Relaxed surfaces of KCs3Te2O6 (P-3)

Miller indices refer to the conventional cell with roughly a = 6.5 Å, c = 7.6 Å. A slab's termination, or an adsorbate's site, needn't be the most stable one. Unless it was free, the lattice is the bulk crystal's, which may come from another functional.

A (0001) slab (12 Cs, 4 K, 24 O and 8 Te atoms), relaxed in r2SCAN+rVV10 with the first 22 atoms held:
48
Lattice="6.5351 0 0 0 11.3191 0 0 0 31.5845" pbc="T T F"
Cs 0 3.773 12.976
Cs 3.268 9.433 12.976
O 4.529 0.818 13.947
O 1.711 1.328 13.947
O 3.562 3.513 13.947
O 1.261 6.477 13.947
O 4.979 6.988 13.947
O 0.295 9.173 13.947
Te 3.268 1.887 14.799
Te 0 7.546 14.799
K 0 0 15.792
K 3.268 5.66 15.792
Te 0 3.773 16.786
Te 3.268 9.433 16.786
O 6.24 2.146 17.638
O 1.556 4.331 17.638
O 5.274 4.842 17.638
O 2.973 7.806 17.638
O 4.824 9.991 17.638
O 2.006 10.501 17.638
Cs 3.268 1.887 18.609
Cs 0 7.546 18.609
K 6.498 11.259 8.403
Te 6.529 3.786 9.218
Te 3.24 9.354 9.158
O 6.121 2.032 9.724
O 2.097 10.72 9.704
O 4.862 9.918 9.89
O 1.506 4.079 10.24
O 5.3 4.715 10.244
O 2.768 8.03 10.351
Cs 3.347 1.933 10.898
Cs 6.433 7.436 10.985
Cs 3.219 5.641 11.946
Cs 0.037 0.006 12.008
Cs 0.049 0.019 19.639
Cs 3.231 5.654 19.576
Cs 3.369 9.543 20.599
Cs 6.455 3.727 20.687
O 0.499 8.948 21.233
O 4.502 0.945 21.341
O 1.762 1.581 21.345
O 4.941 7.061 21.694
O 3.682 3.628 21.861
O 1.17 6.259 21.88
Te 3.274 1.874 22.367
Te 0.028 7.624 22.427
K 3.304 5.719 23.181

A (01-11) slab (18 Cs, 6 K, 36 O and 12 Te atoms), relaxed in r2SCAN+rVV10 with the first 26 atoms held:
72
Lattice="10.0251 0 0 4.2601 12.3564 0 0 0 29.9991" pbc="T T F"
Cs 7.143 0.994 12.73
Cs 9.273 7.172 12.73
O 11.871 5.964 13.283
O 14.001 12.142 13.283
Cs 10.019 3.458 13.655
Cs 12.149 9.636 13.655
Te 3.507 5.704 14.08
Te 5.637 11.882 14.08
O 7.597 5.627 14.554
O 9.727 11.806 14.554
O 1.553 1.111 15.036
K 4.26 1.988 15
O 6.967 2.864 14.963
O 3.683 7.289 15.036
K 6.39 8.166 15
O 9.097 9.043 14.963
O 3.053 4.526 15.446
O 5.183 10.704 15.446
Te 7.144 4.45 15.919
Te 9.274 10.628 15.919
Cs 8.526 0.517 16.344
Cs 10.656 6.695 16.344
O 8.804 4.189 16.716
O 10.934 10.367 16.716
Cs 1.378 2.981 17.269
Cs 3.508 9.16 17.269
Cs 7.019 11.399 8.127
O 7.597 4.239 8.899
O 9.442 10.19 8.885
Cs 5.86 1.792 9.179
Cs 7.786 7.393 9.183
Te 11.218 9.94 9.413
Te 9.281 3.753 9.511
O 2.665 0.969 10.144
O 5.62 9.99 10.056
O 3.576 3.746 10.232
O 11.557 11.554 10.289
O 4.863 7.189 10.396
K 9.955 0.019 10.614
O 9.676 5.246 10.552
K 2.287 6.17 10.551
O 8.798 2.51 10.823
O 10.991 8.786 10.856
Te 2.889 2.413 11.315
Te 5.067 8.762 11.352
Cs 6.248 4.764 11.66
Cs 8.507 10.944 11.788
O 4.461 1.893 12.174
O 6.698 8.416 12.186
O 3.952 1.737 17.813
O 6.189 8.26 17.825
Cs 6.404 11.565 18.211
Cs 4.402 5.389 18.339
Te 5.583 1.391 18.647
Te 7.761 7.741 18.684
O 9.684 1.368 19.143
O 11.877 7.643 19.176
K 8.363 3.983 19.448
O 10.999 4.907 19.447
K 10.72 10.134 19.385
O 5.787 2.964 19.604
O 13.378 10.956 19.71
O 7.074 6.407 19.767
O 5.03 0.163 19.943
O 7.986 9.184 19.855
Te 11.394 6.4 20.488
Te 9.458 0.213 20.586
Cs 2.865 2.76 20.816
Cs 4.79 8.361 20.82
O 3.053 5.915 21.1
O 5.469 12.32 21.114
Cs 7.891 11.111 21.872

A (11-22) slab (15 Cs, 5 K, 30 O and 10 Te atoms), relaxed in r2SCAN+rVV10 with the first 30 atoms held:
60
Lattice="10.0251 0 0 0 11.3191 0 0 0 31.2014" pbc="T T F"
O 9.448 4.842 12.804
Cs 7.143 0 13.123
O 4.544 1.328 13.1
K 2.13 5.66 13.123
O 9.741 9.991 13.146
O 4.837 6.477 13.441
Cs 6.396 3.773 13.765
Te 1.377 9.433 13.771
O 5.467 9.173 14.174
O 0.923 7.806 14.549
Cs 10.019 1.887 14.959
Te 5.014 7.546 14.953
O 1.553 10.501 15.282
K 4.26 0 15.601
O 1.846 4.331 15.624
Cs 9.273 5.66 15.601
O 6.674 6.988 15.578
O 6.967 0.818 15.919
Te 3.507 3.773 16.248
Cs 8.526 9.433 16.243
O 7.597 3.513 16.652
O 3.053 2.146 17.027
Te 7.144 1.887 17.431
Cs 2.124 7.546 17.437
O 3.683 4.842 17.76
Cs 1.378 0 18.079
O 8.804 1.328 18.056
K 6.39 5.66 18.079
O 3.976 9.991 18.101
O 9.097 6.477 18.397
Te 7.458 9.396 9.089
O 6.314 8.176 9.916
O 9.073 9.028 9.903
Cs 5.591 2.042 9.959
O 6.966 10.935 10.042
Cs 5.01 5.797 10.553
K 10.007 0.014 10.805
O 7.387 4.265 10.906
O 2.643 0.918 11.006
Te 9.153 3.803 11.283
Cs 4.318 9.771 11.35
O 3.465 3.616 11.775
O 8.895 2.141 12.08
Cs 8.092 7.533 12.357
Te 2.902 1.994 12.5
Te 5.619 9.325 18.701
Cs 0.428 3.786 18.844
O 9.65 9.179 19.121
O 5.055 7.703 19.426
Cs 4.202 1.549 19.852
Te 9.392 7.516 19.918
O 5.877 10.401 20.195
O 1.134 7.055 20.295
K 8.538 11.305 20.396
Cs 3.51 5.522 20.649
O 1.554 0.384 21.159
Cs 2.93 9.277 21.242
O 9.472 2.291 21.298
O 2.206 3.143 21.285
Te 1.062 1.923 22.112

A (01-12) slab (12 Cs, 4 K, 24 O and 8 Te atoms), relaxed in r2SCAN+rVV10 with the first 16 atoms held:
48
Lattice="6.5351 0 0 0 13.6351 0 0 0 29.8556" pbc="T T F"
O 1.711 11.503 12.564
O 4.529 11.927 12.848
O 5.274 6.406 13.852
O 1.556 6.83 14.137
O 0.295 0.753 14.501
Te 0 2.578 14.701
Cs 3.268 9.401 14.693
K 3.268 4.698 14.928
Cs 0 11.516 14.928
Te 0 6.818 15.155
Cs 3.268 13.631 15.162
O 6.24 8.644 15.355
O 4.979 2.566 15.719
O 1.261 2.99 16.004
O 2.006 11.104 17.007
O 4.824 11.528 17.292
Te 0.03 6.688 8.325
O 0.708 4.99 8.558
Cs 3.327 3.726 8.878
K 3.36 8.659 8.941
O 4.952 6.603 9.273
O 1.081 7.68 9.506
O 1.816 1.808 10.867
O 4.711 1.928 11.027
O 3.564 9.711 11.306
Cs 6.482 4.345 11.381
Te 3.264 11.546 11.542
Cs 3.221 6.675 11.779
K 6.512 0.098 11.853
Cs 6.528 8.986 11.972
Te 3.189 2.068 12.085
O 3.093 3.926 12.256
O 3.404 5.611 17.734
K 0.011 9.445 17.871
Cs 6.509 0.592 18.047
Te 3.321 7.448 17.998
Cs 3.278 2.644 18.134
Cs 0.065 4.895 18.309
Te 3.253 11.621 18.293
O 2.963 13.447 18.27
O 1.824 7.572 19.107
O 4.737 7.682 19.192
O 5.215 2.901 20.251
O 1.489 3.002 20.355
Cs 3.35 5.179 20.974
Cs 0.062 7.732 21.286
Te 0.037 3.139 21.495
O 6.497 5.004 21.687

A (10-12) slab (12 Cs, 4 K, 24 O and 8 Te atoms), relaxed in r2SCAN+rVV10 with the first 18 atoms held:
48
Lattice="6.5351 0 0 0 13.6351 0 0 0 28.4189" pbc="T T F"
O 4.824 4.165 11.749
O 3.562 10.365 12.296
Cs 0 6.358 12.632
K 3.268 13.176 12.632
O 2.973 2.351 12.967
O 1.711 8.551 13.515
O 4.529 8.127 13.799
Cs 0 2.677 13.918
Te 3.268 9.489 13.911
Cs 3.268 5.341 14.501
Te 0 12.163 14.508
O 5.274 13.526 14.62
O 1.556 13.102 14.904
O 0.295 5.667 15.452
Cs 3.268 1.66 15.787
K 0 8.477 15.787
O 6.24 11.288 16.122
O 4.979 3.853 16.67
Te 6.482 7.94 8.303
Cs 3.023 0.841 8.385
O 5.157 9.12 8.825
O 0.186 1.589 9.082
O 1.439 8.747 9.051
Cs 3.2 10.945 9.389
O 6.174 6.602 9.561
K 0.031 4.149 9.718
O 4.931 13.278 10.298
O 1.322 13.017 10.519
Te 6.473 0.619 10.658
Cs 3.359 7.29 10.665
Cs 6.528 10.179 11.328
Te 3.276 3.213 11.361
O 1.992 4.548 11.474
O 1.275 3.47 16.945
Te 6.527 4.805 17.058
Cs 3.275 11.474 17.091
Cs 6.443 0.728 17.753
Te 3.33 7.398 17.761
O 1.945 8.636 17.9
O 4.872 8.375 18.121
K 3.237 3.869 18.701
O 3.629 1.416 18.858
Cs 0.067 10.708 19.029
O 3.082 6.429 19.336
O 1.828 12.906 19.368
O 4.645 12.533 19.594
Cs 0.244 7.177 20.034
Te 3.32 0.077 20.116

A (3-1-24) slab (24 Cs, 8 K, 48 O and 16 Te atoms), relaxed in r2SCAN+rVV10 with the first 48 atoms held:
96
Lattice="13.6351 0 0 4.2386 14.5141 0 0 0 29.6794" pbc="T T F"
Cs 13.171 2.642 12.497
O 3.486 9.55 12.452
Te 15.296 9.902 12.504
O 2.531 0.47 12.612
K 4.239 2.744 12.709
O 11.044 8.256 12.673
Cs 6.358 10.001 12.709
O 15.307 11.747 12.744
O 5.946 5.019 12.805
Cs 8.941 2.846 12.92
Te 11.055 10.1 12.913
O 9.23 10.452 12.965
Cs 8.473 6.957 13.918
O 12.423 13.865 13.873
Te 10.597 14.217 13.925
O 11.468 4.784 14.033
K 13.176 7.059 14.129
O 6.346 12.57 14.093
Cs 15.295 14.316 14.129
O 6.37 1.547 14.165
O 14.883 9.333 14.226
Cs 4.243 7.161 14.34
Te 6.357 14.414 14.334
O 0.293 0.253 14.386
O 3.486 3.665 15.294
Te 1.66 4.017 15.346
Cs 3.775 11.271 15.339
O 11.044 2.371 15.514
O 6.769 9.099 15.454
Cs 6.358 4.116 15.55
O 15.307 5.862 15.586
K 8.477 11.373 15.55
O 10.185 13.648 15.647
Te 11.055 4.215 15.755
O 9.23 4.567 15.806
Cs 13.18 11.475 15.761
O 12.423 7.98 16.715
Cs 8.473 1.072 16.76
Te 10.597 8.332 16.766
O 6.346 6.685 16.935
O 15.706 13.413 16.874
K 13.176 1.174 16.971
Cs 15.295 8.431 16.971
O 10.609 10.176 17.007
O 1.248 3.448 17.067
Cs 4.243 1.276 17.182
Te 6.357 8.529 17.175
O 4.532 8.882 17.227
Te 6.024 11.373 8.47
Cs 13.82 4.381 8.9
O 6.349 13.067 9.172
O 4.406 10.947 9.255
Te 11.232 1.426 9.616
O 7.193 10.415 9.564
Cs 2.276 1.22 9.75
O 13.089 1.284 9.698
O 2.34 6.362 9.841
K 4.079 8.488 10.025
O 11.108 3.205 10.13
Cs 9.009 8.522 10.173
O 2.36 3.782 11.103
Te 6.448 5.586 11.103
Cs 8.595 12.597 11.052
O 10.709 0.564 11.193
O 11.43 10.832 11.246
O 8.298 5.483 11.263
Cs 11.186 5.76 11.307
O 6.225 7.42 11.3
Cs 4.075 13.056 11.313
Te 2.196 5.601 11.52
K 13.292 12.85 11.462
O 13.989 5.633 11.79
O 7.664 12.799 17.89
K 8.361 5.582 18.218
Te 5.822 12.831 18.159
Cs 3.942 5.376 18.366
O 10.223 7.6 18.433
O 15.428 11.012 18.38
Cs 10.467 12.672 18.372
O 13.354 12.949 18.417
O 6.706 3.353 18.486
O 1.419 0.136 18.576
Cs 13.058 5.835 18.627
Te 15.204 12.846 18.577
O 6.306 0.713 19.55
Cs 12.643 9.91 19.507
K 3.939 9.944 19.655
O 5.678 12.07 19.838
Cs 1.503 2.698 19.93
O 4.325 2.634 19.982
Te 6.183 2.491 20.064
O 14.46 8.017 20.116
O 3.611 7.485 20.424
O 1.668 5.365 20.507
Cs 7.833 14.051 20.779
Te 15.629 7.058 21.21

A (10-12) slab (12 Cs, 4 K, 24 O and 8 Te atoms), relaxed in r2SCAN+rVV10:
48
Lattice="6.5351 0 0 0 13.6351 0 0 0 29.585" pbc="T T F"
Cs 6.514 12.229 8.645
Te 6.533 8.18 8.775
O 5.199 9.382 9.259
O 1.448 9.16 9.397
O 0.136 1.401 9.854
O 6.361 6.874 10.099
Cs 3.252 11.253 10.148
K 0.089 4.095 10.208
Cs 3.312 7.355 11.025
O 5.061 13.122 11.272
O 1.302 12.896 11.389
Te 0.003 0.591 11.519
Te 3.327 3.067 11.94
O 2.134 4.502 11.888
Cs 0.005 10.064 12.093
O 4.918 3.985 12.272
O 3.389 10.385 12.837
Cs 0.054 6.271 13.053
K 3.231 13.206 13.347
O 2.982 2.395 13.643
O 1.836 8.298 14.038
O 4.693 8.168 14.101
Te 3.308 9.375 14.393
Cs 6.508 2.653 14.678
Cs 3.294 5.364 14.907
Te 6.494 12.278 15.192
O 1.431 13.355 15.547
O 5.109 13.485 15.484
O 0.286 5.622 15.942
K 0.036 8.447 16.238
Cs 3.214 1.747 16.532
O 6.414 11.267 16.748
O 4.885 4.032 17.313
Cs 3.262 11.589 17.492
Te 6.476 4.951 17.645
O 1.133 3.515 17.697
Te 3.265 7.427 18.066
O 1.966 8.757 18.196
O 4.742 8.531 18.313
Cs 6.491 0.662 18.56
K 3.179 3.922 19.377
Cs 0.016 10.4 19.437
O 3.441 1.143 19.486
O 3.131 6.617 19.731
O 1.819 12.493 20.188
O 4.603 12.271 20.326
Te 3.27 13.473 20.81
Cs 3.288 9.423 20.94

A (01-12) slab (12 Cs, 4 K, 24 O and 8 Te atoms), relaxed in r2SCAN+rVV10 with the first 22 atoms held:
48
Lattice="6.5351 0 0 0 13.6351 0 0 0 27.9984" pbc="T T F"
O 1.556 6.83 11.63
O 0.295 0.753 11.995
Te 0 2.578 12.194
Cs 3.268 9.401 12.187
K 3.268 4.698 12.421
Cs 0 11.516 12.421
Te 0 6.818 12.648
Cs 3.268 13.631 12.656
O 6.24 8.644 12.848
O 4.979 2.566 13.213
O 1.261 2.99 13.497
O 2.006 11.104 14.501
O 4.824 11.528 14.786
O 3.562 5.451 15.15
Cs 0 0.464 15.343
Te 3.268 7.276 15.35
Cs 3.268 2.579 15.577
K 0 9.396 15.577
Cs 0 4.694 15.811
Te 3.268 11.517 15.804
O 2.973 13.342 16.004
O 1.711 7.265 16.368
O 1.775 1.674 8.425
Cs 0.017 3.935 8.543
O 4.727 1.823 8.645
O 3.349 9.445 8.974
Te 3.257 11.31 8.99
Cs 3.261 6.585 9.314
K 6.507 13.593 9.336
Te 3.155 2.016 9.608
Cs 6.497 9.094 9.62
O 3.01 3.876 9.763
O 1.76 11.526 10.079
O 4.627 11.655 10.21
O 5.263 6.461 11.333
O 4.54 7.633 16.665
O 5.176 2.439 17.789
O 1.507 2.569 17.919
O 0.258 10.219 18.235
Cs 3.306 5.001 18.378
Te 0.112 12.079 18.39
K 3.295 0.502 18.662
Cs 0.007 7.509 18.685
Te 0.011 2.784 19.008
O 6.454 4.65 19.025
O 5.076 12.272 19.353
Cs 3.251 10.159 19.455
O 1.493 12.421 19.573

A (01-11) slab (30 Cs, 10 K, 60 O and 20 Te atoms), relaxed in r2SCAN+rVV10 with the first 46 atoms held:
120
Lattice="10.0251 0 0 4.2601 12.3564 0 0 0 39.0785" pbc="T T F"
O 1.553 1.111 15.036
O 3.683 7.289 15.036
O 3.053 4.526 15.446
O 5.183 10.704 15.446
Te 7.144 4.45 15.919
Te 9.274 10.628 15.919
Cs 8.526 0.517 16.344
Cs 10.656 6.695 16.344
O 8.804 4.189 16.716
O 10.934 10.367 16.716
Cs 1.378 2.981 17.269
Cs 3.508 9.16 17.269
O 3.976 1.774 17.823
O 6.106 7.952 17.823
Cs 4.254 5.446 18.195
Cs 6.384 11.624 18.195
Te 5.637 1.513 18.619
Te 7.767 7.691 18.619
O 9.727 1.437 19.093
O 11.857 7.615 19.093
K 8.52 3.975 19.539
O 11.227 4.852 19.503
K 10.65 10.153 19.539
O 13.357 11.03 19.503
O 5.813 3.098 19.576
O 7.943 9.276 19.576
O 5.183 0.335 19.985
O 7.313 6.513 19.985
Te 9.274 0.259 20.459
Te 11.404 6.437 20.459
Cs 2.761 2.504 20.884
Cs 4.891 8.683 20.884
O 3.039 6.177 21.255
O 5.169 12.355 21.255
Cs 5.638 4.969 21.809
Cs 7.768 11.147 21.809
O 8.236 3.761 22.363
O 10.366 9.939 22.363
Cs 6.384 1.255 22.734
Cs 8.514 7.433 22.734
Te 9.897 3.501 23.159
Te 12.027 9.679 23.159
O 3.962 3.424 23.633
O 6.092 9.603 23.633
O 3.332 0.661 24.043
O 5.462 6.84 24.043
Cs 6.998 11.404 8.124
O 7.589 4.265 8.889
O 9.416 10.182 8.886
Cs 5.853 1.804 9.179
Cs 7.767 7.4 9.176
Te 11.198 9.95 9.401
Te 9.266 3.758 9.503
O 2.646 0.972 10.138
O 5.603 9.997 10.058
O 3.569 3.747 10.224
O 11.523 11.56 10.287
O 4.854 7.194 10.391
K 9.922 0.018 10.629
O 9.67 5.233 10.567
K 2.279 6.177 10.551
O 8.764 2.505 10.797
O 10.993 8.779 10.835
Te 2.868 2.419 11.304
Te 5.054 8.765 11.352
Cs 6.235 4.773 11.656
Cs 8.49 10.958 11.785
O 4.43 1.894 12.176
O 6.686 8.419 12.183
Cs 7.103 1.008 12.741
Cs 9.266 7.198 12.709
O 11.86 5.992 13.296
O 13.968 12.156 13.306
Cs 9.993 3.491 13.598
Cs 12.131 9.609 13.646
Te 3.498 5.706 14.082
Te 5.619 11.887 14.081
O 7.596 5.608 14.533
O 9.739 11.799 14.552
K 4.24 1.967 14.997
O 6.948 2.848 14.988
K 6.394 8.159 14.991
O 9.095 9.034 14.974
O 10.075 5.094 24.104
K 2.751 5.97 24.087
O 12.222 11.28 24.09
K 4.905 12.161 24.081
O 9.431 2.329 24.526
O 11.574 8.52 24.545
Te 3.526 2.242 24.997
Te 5.647 8.422 24.996
Cs 7.039 4.52 25.432
Cs 9.177 10.637 25.481
O 5.202 1.973 25.772
O 7.31 8.137 25.782
Cs 7.807 0.764 26.338
Cs 9.904 6.931 26.37
O 2.46 5.709 26.896
O 4.715 12.235 26.902
Cs 10.68 3.17 27.293
Cs 12.935 9.355 27.422
Te 4.091 5.363 27.727
Te 6.277 11.709 27.774
O 8.178 5.349 28.244
O 10.407 11.624 28.281
K 4.988 1.754 28.449
K 6.866 7.952 28.528
O 9.5 8.895 28.511
O 4.292 6.934 28.688
O 7.647 2.569 28.792
O 2.239 0.8 28.941
O 5.576 10.381 28.855
O 3.543 4.131 29.02
Te 9.904 10.37 29.575
Te 7.973 4.179 29.677
Cs 11.403 6.728 29.902
Cs 13.318 12.325 29.899
O 9.755 3.947 30.193
O 11.581 9.863 30.19
Cs 2.147 2.725 30.955
